Relaxed structures from a DFT study of an adlayer of CH3C on Si-terminated TaSi2(10-12)

They can include metastable forms and reference structures, such as a clean host or a free molecule. Learned potentials proposed many of the starting structures, and made any amorphous part.

A slab (C32H48Si60Ta27), relaxed in rev-vdW-DF2 with the first 45 atoms held:
167
Lattice="14.3049 0 0 -4.6427 10.6756 0 0 0 25" pbc="T T F"
Si 10.787 1.638 6
Si 6.519 2.264 6.038
Si -0.298 5.197 6
Si 9.74 5.822 6.038
Si 2.923 8.755 6
Si -1.344 9.381 6.038
Si 13.721 0.529 6.488
Si 2.636 4.087 6.488
Si 5.857 7.646 6.488
Ta 8.317 0.564 6.88
Si 4.068 1.101 6.86
Ta 11.538 4.123 6.88
Si 7.289 4.66 6.86
Ta 0.454 7.681 6.88
Si 10.509 8.218 6.86
Ta 0.257 3.004 7.31
Ta 3.478 6.563 7.31
Ta 6.698 10.121 7.31
Ta 1.67 0.107 7.74
Ta 4.891 3.665 7.74
Ta 8.112 7.224 7.74
Si 9.069 3.049 7.759
Si -2.015 6.607 7.759
Si 1.205 10.166 7.759
Si 12.182 1.921 8.132
Si 1.098 5.48 8.132
Si 4.319 9.038 8.132
Si 6.761 2.045 8.581
Si 2.493 2.671 8.62
Si 9.981 5.604 8.581
Si 5.714 6.229 8.62
Si -1.103 9.162 8.581
Si 8.935 9.788 8.62
Si 9.695 0.936 9.069
Si -1.389 4.494 9.069
Si 1.831 8.053 9.069
Si 0.042 1.508 9.442
Si 3.263 5.067 9.442
Si 6.483 8.625 9.442
Ta 4.291 0.971 9.461
Ta 7.512 4.53 9.461
Ta 10.733 8.088 9.461
Ta 10.536 3.411 9.891
Ta -0.548 6.97 9.891
Ta 2.672 10.528 9.891
Si 5.057 3.458 10.325
Si 8.274 7.017 10.307
Si -2.826 10.576 10.32
Ta 11.938 0.552 10.445
Ta 0.851 4.039 10.43
Ta 4.065 7.591 10.41
Si 0.274 9.467 10.606
Si 8.206 2.268 10.687
Si 11.38 5.891 10.701
Si 2.841 2.435 11.102
Si 9.233 9.598 11.075
Si 4.95 10.128 11.123
Si 5.992 6.023 11.175
Si 1.665 6.572 11.204
Si 12.794 3.073 11.319
Si 5.631 1.32 11.624
Si 8.93 4.912 11.588
Si -2.248 8.456 11.619
Si -0.779 5.574 11.991
Ta 6.933 8.505 12.009
Ta 0.413 1.397 12.125
Ta 3.537 4.843 12.086
Si 2.387 8.982 12.071
Si 10.342 1.883 12.301
Ta 6.523 3.749 12.444
Ta 9.66 7.359 12.468
Ta 3.061 0.205 12.59
Ta 0.011 8.092 12.712
Ta 7.947 0.856 12.875
Ta 11.144 4.525 12.969
Si 12.204 0.236 13.152
Si 1.522 3.574 13.17
Si 3.87 7.293 13.161
Si -4.101 9.774 13.439
Si 4.032 2.277 13.549
Si 6.905 6.383 13.472
Si 5.133 9.601 13.458
Si 0.774 10.451 13.511
C 4.853 3.886 13.731
C 8.456 9.081 13.736
C 2.08 1.884 13.779
Si -1.112 3.198 13.839
C 3.317 9.365 13.759
C 7.837 2.644 13.939
Si 8.765 4.189 13.861
Si 0.794 6.014 13.886
Si -2.214 7.795 13.947
C 10.323 0.61 13.971
C 2.687 6.144 14.026
C 5.554 7.642 14.006
C 13.34 1.379 14.123
C 10.87 6.449 14.178
C 0.33 4.287 14.509
C -2.732 9.446 14.611
C 4.628 0.91 14.681
C 7.751 5.459 14.747
C -0.187 7.47 14.679
C 11.563 3.827 14.771
H 7.623 0.756 15.033
C 7.459 1.866 15.163
C 5.124 4.129 15.205
C 8.243 8.735 15.207
C 2.737 9.194 15.163
C 1.967 1.9 15.302
H 8.015 7.674 15.336
H 1.721 9.617 15.277
C 10.269 1.103 15.391
H 6.397 1.921 15.389
H 9.899 2.132 15.423
H 5.277 5.199 15.36
H 2.616 8.14 15.435
H 6.044 3.644 15.529
C 2.893 5.79 15.509
C 5.473 7.933 15.549
H 0.127 0.208 15.639
C 13.582 0.881 15.556
H 1.017 2.278 15.643
H 2.114 0.913 15.717
H 2.76 4.719 15.676
C 10.535 6.38 15.662
H 7.438 9.308 15.678
H 2.725 2.556 15.765
H 9.143 8.94 15.8
H 5.587 8.994 15.826
H 11.246 1.114 15.871
H 4.337 3.802 15.901
H 9.952 5.492 15.905
H 3.863 6.047 15.93
H 4.501 7.638 15.942
H 3.36 9.68 15.931
H 12.73 0.332 15.962
H 9.609 0.489 16.028
H 9.951 7.241 16.006
H 8.056 2.098 16.056
C 0.264 4.291 16.066
H 6.236 7.399 16.119
C -2.685 9.496 16.143
C 4.62 0.831 16.195
H 2.155 6.296 16.15
C -0.127 7.719 16.169
H -0.539 1.686 16.277
C 11.533 3.663 16.254
C 7.625 5.373 16.26
H 11.436 6.339 16.298
H -0.3 5.17 16.405
H -0.039 8.788 16.41
H -0.268 3.427 16.476
H -1.678 9.652 16.532
H 5.373 0.12 16.579
H 3.666 0.551 16.649
H 4.861 1.812 16.64
H 12.027 2.755 16.625
H 10.501 3.645 16.642
H 1.235 4.312 16.572
H 8.024 4.418 16.646
H 6.603 5.465 16.647
H 0.737 7.223 16.635
H -3.007 8.536 16.574
H -3.322 10.249 16.631
H 12.037 4.513 16.735
H -1.008 7.336 16.712
H 8.212 6.166 16.752

A slab (C32H48Si60Ta27), relaxed in rev-vdW-DF2 with the first 45 atoms held:
167
Lattice="14.3049 0 0 -4.6427 10.6756 0 0 0 25" pbc="T T F"
Si 10.787 1.638 6
Si 6.519 2.264 6.038
Si -0.298 5.197 6
Si 9.74 5.822 6.038
Si 2.923 8.755 6
Si -1.344 9.381 6.038
Si 13.721 0.529 6.488
Si 2.636 4.087 6.488
Si 5.857 7.646 6.488
Ta 8.317 0.564 6.88
Si 4.068 1.101 6.86
Ta 11.538 4.123 6.88
Si 7.289 4.66 6.86
Ta 0.454 7.681 6.88
Si 10.509 8.218 6.86
Ta 0.257 3.004 7.31
Ta 3.478 6.563 7.31
Ta 6.698 10.121 7.31
Ta 1.67 0.107 7.74
Ta 4.891 3.665 7.74
Ta 8.112 7.224 7.74
Si 9.069 3.049 7.759
Si -2.015 6.607 7.759
Si 1.205 10.166 7.759
Si 12.182 1.921 8.132
Si 1.098 5.48 8.132
Si 4.319 9.038 8.132
Si 6.761 2.045 8.581
Si 2.493 2.671 8.62
Si 9.981 5.604 8.581
Si 5.714 6.229 8.62
Si -1.103 9.162 8.581
Si 8.935 9.788 8.62
Si 9.695 0.936 9.069
Si -1.389 4.494 9.069
Si 1.831 8.053 9.069
Si 0.042 1.508 9.442
Si 3.263 5.067 9.442
Si 6.483 8.625 9.442
Ta 4.291 0.971 9.461
Ta 7.512 4.53 9.461
Ta 10.733 8.088 9.461
Ta 10.536 3.411 9.891
Ta -0.548 6.97 9.891
Ta 2.672 10.528 9.891
Si 5.057 3.458 10.325
Si 8.275 7.017 10.308
Si -2.827 10.575 10.319
Ta 11.938 0.552 10.445
Ta 0.851 4.039 10.43
Ta 4.066 7.591 10.409
Si 0.274 9.468 10.606
Si 8.206 2.269 10.687
Si 11.38 5.891 10.701
Si 2.84 2.435 11.101
Si 9.232 9.598 11.075
Si 4.95 10.128 11.123
Si 5.992 6.022 11.175
Si 1.665 6.572 11.203
Si 12.794 3.073 11.32
Si 5.632 1.32 11.624
Si 8.93 4.912 11.588
Si -2.249 8.455 11.622
Si -0.778 5.573 11.99
Ta 6.933 8.505 12.009
Ta 0.413 1.396 12.125
Ta 3.536 4.843 12.086
Si 2.387 8.982 12.071
Si 10.341 1.884 12.301
Ta 6.522 3.749 12.445
Ta 9.66 7.357 12.469
Ta 3.061 0.206 12.588
Ta 0.011 8.092 12.71
Ta 7.947 0.857 12.876
Ta 11.144 4.524 12.969
Si 12.203 0.236 13.152
Si 1.522 3.574 13.171
Si 3.867 7.292 13.159
Si -4.1 9.772 13.439
Si 4.033 2.277 13.547
Si 6.902 6.383 13.472
Si 5.132 9.601 13.459
Si 0.774 10.45 13.51
C 4.851 3.888 13.731
C 8.457 9.08 13.735
C 2.081 1.884 13.778
Si -1.113 3.197 13.839
C 3.315 9.368 13.759
C 7.836 2.645 13.941
Si 8.764 4.191 13.862
Si 0.786 6.013 13.889
C 10.325 0.608 13.973
C 2.68 6.146 14.025
C 5.551 7.642 14.007
Si -2.21 7.791 13.953
C 13.34 1.378 14.122
C 10.867 6.449 14.178
C 0.329 4.284 14.51
C -2.734 9.442 14.614
C 4.629 0.91 14.68
C 7.749 5.461 14.747
C -0.2 7.465 14.678
C 11.563 3.827 14.771
H 7.622 0.757 15.036
C 7.459 1.868 15.166
C 5.122 4.13 15.205
C 8.241 8.736 15.206
C 2.735 9.196 15.162
C 1.97 1.899 15.301
H 8.011 7.676 15.335
H 1.719 9.619 15.276
C 10.27 1.102 15.392
H 6.396 1.923 15.393
H 9.9 2.132 15.423
H 5.275 5.199 15.361
H 2.614 8.141 15.433
H 6.041 3.644 15.53
C 2.891 5.793 15.508
C 5.471 7.934 15.549
H 0.127 0.206 15.637
C 13.583 0.881 15.556
H 1.02 2.274 15.644
H 2.12 0.912 15.715
H 2.759 4.721 15.675
C 10.532 6.379 15.662
H 7.435 9.31 15.675
H 2.727 2.557 15.763
H 9.14 8.94 15.801
H 5.585 8.995 15.827
H 11.247 1.114 15.873
H 4.334 3.803 15.9
H 9.953 5.488 15.905
H 3.861 6.05 15.926
H 4.499 7.64 15.944
H 3.358 9.68 15.931
H 12.731 0.333 15.963
H 9.609 0.489 16.029
H 9.944 7.236 16.006
H 8.056 2.1 16.059
C 0.266 4.288 16.067
H 6.234 7.4 16.119
C -2.694 9.494 16.148
C 4.618 0.827 16.193
H 2.153 6.297 16.151
C -0.13 7.723 16.168
H -0.536 1.685 16.276
C 11.536 3.664 16.254
C 7.622 5.374 16.26
H 11.434 6.342 16.299
H -0.296 5.168 16.407
H -0.038 8.793 16.403
H -0.267 3.425 16.479
H -1.686 9.63 16.542
H 5.387 0.135 16.577
H 3.67 0.521 16.644
H 4.833 1.813 16.64
H 12.03 2.756 16.624
H 10.504 3.644 16.644
H 1.238 4.307 16.571
H 8.021 4.418 16.645
H 6.601 5.466 16.647
H 0.738 7.229 16.628
H -3.037 8.541 16.577
H -3.318 10.259 16.631
H 12.039 4.514 16.734
H -1.006 7.344 16.72
H 8.21 6.166 16.752

A slab (C32H48Si60Ta27), relaxed in rev-vdW-DF2 with the first 45 atoms held:
167
Lattice="14.3049 0 0 -4.6427 10.6756 0 0 0 25" pbc="T T F"
Si 10.787 1.638 6
Si 6.519 2.264 6.038
Si -0.298 5.197 6
Si 9.74 5.822 6.038
Si 2.923 8.755 6
Si -1.344 9.381 6.038
Si 13.721 0.529 6.488
Si 2.636 4.087 6.488
Si 5.857 7.646 6.488
Ta 8.317 0.564 6.88
Si 4.068 1.101 6.86
Ta 11.538 4.123 6.88
Si 7.289 4.66 6.86
Ta 0.454 7.681 6.88
Si 10.509 8.218 6.86
Ta 0.257 3.004 7.31
Ta 3.478 6.563 7.31
Ta 6.698 10.121 7.31
Ta 1.67 0.107 7.74
Ta 4.891 3.665 7.74
Ta 8.112 7.224 7.74
Si 9.069 3.049 7.759
Si -2.015 6.607 7.759
Si 1.205 10.166 7.759
Si 12.182 1.921 8.132
Si 1.098 5.48 8.132
Si 4.319 9.038 8.132
Si 6.761 2.045 8.581
Si 2.493 2.671 8.62
Si 9.981 5.604 8.581
Si 5.714 6.229 8.62
Si -1.103 9.162 8.581
Si 8.935 9.788 8.62
Si 9.695 0.936 9.069
Si -1.389 4.494 9.069
Si 1.831 8.053 9.069
Si 0.042 1.508 9.442
Si 3.263 5.067 9.442
Si 6.483 8.625 9.442
Ta 4.291 0.971 9.461
Ta 7.512 4.53 9.461
Ta 10.733 8.088 9.461
Ta 10.536 3.411 9.891
Ta -0.548 6.97 9.891
Ta 2.672 10.528 9.891
Si 5.057 3.457 10.324
Si 8.274 7.018 10.307
Si -2.826 10.576 10.32
Ta 11.938 0.552 10.446
Ta 0.851 4.039 10.429
Ta 4.065 7.591 10.41
Si 0.275 9.467 10.607
Si 8.207 2.269 10.686
Si 11.381 5.891 10.701
Si 2.84 2.433 11.101
Si 9.233 9.599 11.075
Si 4.951 10.129 11.125
Si 5.992 6.023 11.175
Si 1.664 6.57 11.205
Si 12.794 3.074 11.319
Si 5.633 1.32 11.624
Si 8.932 4.914 11.587
Si -2.246 8.455 11.615
Si -0.779 5.573 11.992
Ta 6.933 8.506 12.008
Ta 0.414 1.398 12.125
Ta 3.539 4.839 12.083
Si 2.391 8.978 12.076
Si 10.342 1.884 12.3
Ta 6.525 3.75 12.443
Ta 9.659 7.36 12.467
Ta 3.061 0.204 12.592
Ta 0.01 8.09 12.715
Ta 7.945 0.863 12.876
Ta 11.145 4.525 12.969
Si 12.204 0.239 13.156
Si 1.527 3.575 13.171
Si 3.876 7.282 13.152
Si -4.106 9.777 13.437
Si 4.037 2.273 13.549
Si 6.904 6.387 13.471
Si 5.127 9.601 13.461
Si 0.776 10.45 13.512
C 4.854 3.884 13.729
C 8.453 9.084 13.737
C 2.084 1.885 13.781
Si -1.107 3.201 13.838
C 3.31 9.384 13.76
C 7.841 2.649 13.94
Si 8.765 4.197 13.862
Si 0.802 6.014 13.884
Si -2.221 7.798 13.938
C 10.336 0.601 13.978
C 2.693 6.147 14.028
C 5.552 7.649 14.004
C 13.347 1.381 14.121
C 10.867 6.452 14.178
C 0.335 4.289 14.51
C -2.731 9.452 14.602
C 4.632 0.909 14.684
C 7.748 5.465 14.747
C -0.176 7.473 14.679
C 11.568 3.826 14.771
H 7.624 0.762 15.037
C 7.464 1.873 15.166
C 5.126 4.13 15.202
C 8.244 8.737 15.208
C 2.733 9.198 15.162
C 1.971 1.904 15.304
H 8.016 7.676 15.337
H 1.716 9.617 15.282
C 10.274 1.098 15.397
H 6.403 1.931 15.396
H 9.911 2.129 15.424
H 5.277 5.2 15.355
H 2.617 8.14 15.424
H 6.046 3.647 15.527
C 2.901 5.796 15.511
C 5.471 7.937 15.547
H 0.134 0.213 15.643
C 13.587 0.883 15.556
H 1.019 2.275 15.645
H 2.126 0.919 15.722
H 2.766 4.725 15.68
C 10.535 6.381 15.663
H 7.439 9.309 15.683
H 2.725 2.567 15.764
H 9.146 8.941 15.798
H 5.594 8.996 15.827
H 11.248 1.104 15.886
H 4.339 3.802 15.898
H 9.953 5.491 15.905
H 3.871 6.052 15.932
H 4.497 7.649 15.94
H 3.355 9.679 15.934
H 12.735 0.33 15.958
H 9.606 0.49 16.03
H 9.952 7.24 16.012
H 8.064 2.106 16.057
C 0.271 4.291 16.066
H 6.23 7.395 16.116
C -2.677 9.499 16.134
C 4.625 0.833 16.198
H 2.163 6.304 16.151
C -0.125 7.71 16.171
H -0.542 1.688 16.278
C 11.54 3.663 16.253
C 7.623 5.378 16.26
H 11.439 6.337 16.296
H -0.295 5.169 16.407
H -0.027 8.776 16.422
H -0.259 3.426 16.477
H -1.666 9.646 16.517
H 5.38 0.126 16.583
H 4.864 1.815 16.641
H 12.032 2.754 16.624
H 10.508 3.647 16.643
H 1.242 4.314 16.571
H 8.027 4.424 16.646
H 6.601 5.465 16.648
H 0.728 7.2 16.642
H -3.005 8.541 16.564
H -3.307 10.254 16.627
H 3.672 0.551 16.654
H 12.046 4.512 16.734
H -1.015 7.334 16.704
H 8.207 6.173 16.753
